Relaxed surfaces of AsCu3Te4 (P-43m)

Miller indices refer to the conventional cell with roughly a = 6.0 Å. A slab's termination, or an adsorbate's site, needn't be the most stable one. Unless it was free, the lattice is the bulk crystal's, which may come from another functional.

A (111) slab (3 As, 9 Cu and 12 Te atoms), relaxed in RPBE with the first 12 atoms held:
24
Lattice="8.6269 0 0 4.3135 7.4712 0 0 0 22.2266" pbc="T T F"
As 8.627 4.981 5.657
Cu 2.16 1.247 6.31
Cu 6.467 1.247 6.31
Cu 4.313 4.977 6.31
Te 0 0 6.52
Te 6.477 3.74 6.769
Te 10.777 3.74 6.769
Te 8.627 7.463 6.769
As 0 0 9.402
Cu 4.313 0 9.402
Cu 2.157 3.736 9.402
Cu 6.47 3.736 9.402
Te 4.313 2.49 10.156
Te 8.627 2.588 10.349
Te 6.555 6.177 10.349
Te 10.699 6.177 10.349
As 4.313 2.49 12.898
Cu 8.627 2.423 12.98
Cu 6.412 6.26 12.98
Cu 10.842 6.26 12.98
Te 8.627 4.981 13.371
Te 2.123 1.226 13.927
Te 6.504 1.226 13.927
Te 4.313 5.019 13.927

A (111) slab with H added as an adsorbate (3 As, 9 Cu, 1 H and 12 Te atoms), relaxed in RPBE with the first 12 atoms held:
25
Lattice="8.6269 0 0 4.3135 7.4712 0 0 0 22.2266" pbc="T T F"
As 8.627 4.981 5.657
Cu 2.16 1.247 6.31
Cu 6.467 1.247 6.31
Cu 4.313 4.977 6.31
Te 0 0 6.52
Te 6.477 3.74 6.769
Te 10.777 3.74 6.769
Te 8.627 7.463 6.769
As 0 0 9.402
Cu 4.313 0 9.402
Cu 2.157 3.736 9.402
Cu 6.47 3.736 9.402
Te 4.313 2.491 10.17
Te 8.627 2.572 10.328
Te 6.542 6.185 10.327
Te 10.712 6.185 10.327
As 4.313 2.493 12.916
Cu 8.627 2.383 12.967
Cu 6.376 6.282 12.966
Cu 10.878 6.282 12.966
Te 8.627 4.983 13.531
Te 2.118 1.225 13.943
Te 6.508 1.225 13.943
Te 4.313 5.029 13.944
H 8.627 4.986 15.214

A (111) slab with H added as an adsorbate (3 As, 9 Cu, 1 H and 12 Te atoms), relaxed in RPBE with the first 12 atoms held:
25
Lattice="8.6269 0 0 4.3135 7.4712 0 0 0 22.2266" pbc="T T F"
As 8.627 4.981 5.657
Cu 2.16 1.247 6.31
Cu 6.467 1.247 6.31
Cu 4.313 4.977 6.31
Te 0 0 6.52
Te 6.477 3.74 6.769
Te 10.777 3.74 6.769
Te 8.627 7.463 6.769
As 0 0 9.402
Cu 4.313 0 9.402
Cu 2.157 3.736 9.402
Cu 6.47 3.736 9.402
Te 4.315 2.491 10.163
Te 10.718 6.188 10.272
Te 8.618 2.586 10.363
Te 6.548 6.17 10.363
Cu 11.221 6.478 12.78
As 4.241 2.449 12.897
Cu 8.515 2.345 12.973
Cu 6.289 6.202 12.973
H 9.63 5.56 13.104
Te 8.266 4.773 13.839
Te 2.05 1.184 13.875
Te 6.41 1.197 14.005
Te 4.241 4.952 14.005

A (111) slab with H added as an adsorbate (3 As, 9 Cu, 1 H and 12 Te atoms), relaxed in RPBE with the first 12 atoms held:
25
Lattice="8.6269 0 0 4.3135 7.4712 0 0 0 22.2266" pbc="T T F"
Te 2.117 1.222 5.821
Te 6.51 1.222 5.821
Te 4.313 5.026 5.821
Te 8.627 4.981 6.379
Cu 8.627 2.425 6.775
As 4.313 2.49 6.836
Cu 6.414 6.259 6.775
Cu 10.84 6.259 6.775
Te 8.627 2.61 9.402
Te 6.574 6.166 9.402
Te 10.68 6.166 9.402
Te 4.313 2.49 9.571
As 0 0 10.331
Cu 4.313 0.003 10.344
Cu 2.159 3.734 10.344
Cu 6.468 3.734 10.344
Te 4.313 0.019 12.988
Te 2.173 3.726 12.988
Te 6.454 3.726 12.988
Cu 2.153 1.243 13.668
Cu 6.474 1.243 13.668
Cu 4.313 4.985 13.668
As 8.627 4.981 14.069
Te 0 0 14.356
H 0 0 16.041

A (111) slab with CO added as an adsorbate (3 As, 1 C, 9 Cu, 1 O and 12 Te atoms), relaxed in RPBE with the first 12 atoms held:
26
Lattice="8.6269 0 0 4.3135 7.4712 0 0 0 22.2266" pbc="T T F"
Te 2.117 1.222 5.821
Te 6.51 1.222 5.821
Te 4.313 5.026 5.821
Te 8.627 4.981 6.379
Cu 8.627 2.425 6.775
As 4.313 2.49 6.836
Cu 6.414 6.259 6.775
Cu 10.84 6.259 6.775
Te 8.627 2.61 9.402
Te 6.574 6.166 9.402
Te 10.68 6.166 9.402
Te 4.313 2.49 9.571
Cu 6.483 3.745 10.318
Cu 10.771 3.745 10.318
Cu 8.627 7.447 10.347
As 4.313 7.452 10.396
Te 2.204 3.799 12.95
Te 6.423 3.799 12.95
Te 4.313 0.012 12.979
Te 4.313 7.422 13.2
Cu 2.13 1.296 13.351
Cu 6.497 1.296 13.351
As 8.627 4.967 14.044
Cu 4.313 4.966 14.123
C 4.313 4.865 15.979
O 4.313 4.799 17.127

A (111) slab with CO added as an adsorbate (3 As, 1 C, 9 Cu, 1 O and 12 Te atoms), relaxed in RPBE with the first 12 atoms held:
26
Lattice="8.6269 0 0 4.3135 7.4712 0 0 0 22.2266" pbc="T T F"
As 8.627 4.981 5.657
Cu 2.16 1.247 6.31
Cu 6.467 1.247 6.31
Cu 4.313 4.977 6.31
Te 0 0 6.52
Te 6.477 3.74 6.769
Te 10.777 3.74 6.769
Te 8.627 7.463 6.769
As 0 0 9.402
Cu 4.313 0 9.402
Cu 2.157 3.736 9.402
Cu 6.47 3.736 9.402
Te 4.309 2.493 10.158
Te 8.596 2.518 10.27
Te 10.745 6.239 10.269
Te 6.805 6.032 10.594
Cu 8.418 2.501 12.904
Cu 10.67 6.4 12.904
As 4.141 2.588 12.962
Te 8.264 5.189 12.994
Te 6.333 1.323 13.96
Te 1.888 1.472 14.044
Te 3.982 5.097 14.044
Cu 6.363 6.283 14.467
C 6.699 6.103 16.311
O 6.914 6.002 17.434

A (111) slab (3 As, 9 Cu and 12 Te atoms), relaxed in RPBE with the first 12 atoms held:
24
Lattice="8.6269 0 0 4.3135 7.4712 0 0 0 22.2266" pbc="T T F"
Te 2.117 1.222 5.821
Te 6.51 1.222 5.821
Te 4.313 5.026 5.821
Te 8.627 4.981 6.379
Cu 8.627 2.425 6.775
As 4.313 2.49 6.836
Cu 6.414 6.259 6.775
Cu 10.84 6.259 6.775
Te 8.627 2.61 9.402
Te 6.574 6.166 9.402
Te 10.68 6.166 9.402
Te 4.313 2.49 9.571
Cu 6.486 3.745 10.315
Cu 10.767 3.745 10.315
Cu 8.627 7.453 10.314
As 0 0 10.399
Te 6.482 3.741 12.951
Te 10.772 3.741 12.951
Te 8.627 7.454 12.95
Te 0 0 13.278
Cu 2.167 1.249 13.425
Cu 6.46 1.249 13.425
Cu 4.313 4.97 13.424
As 8.627 4.977 14.076
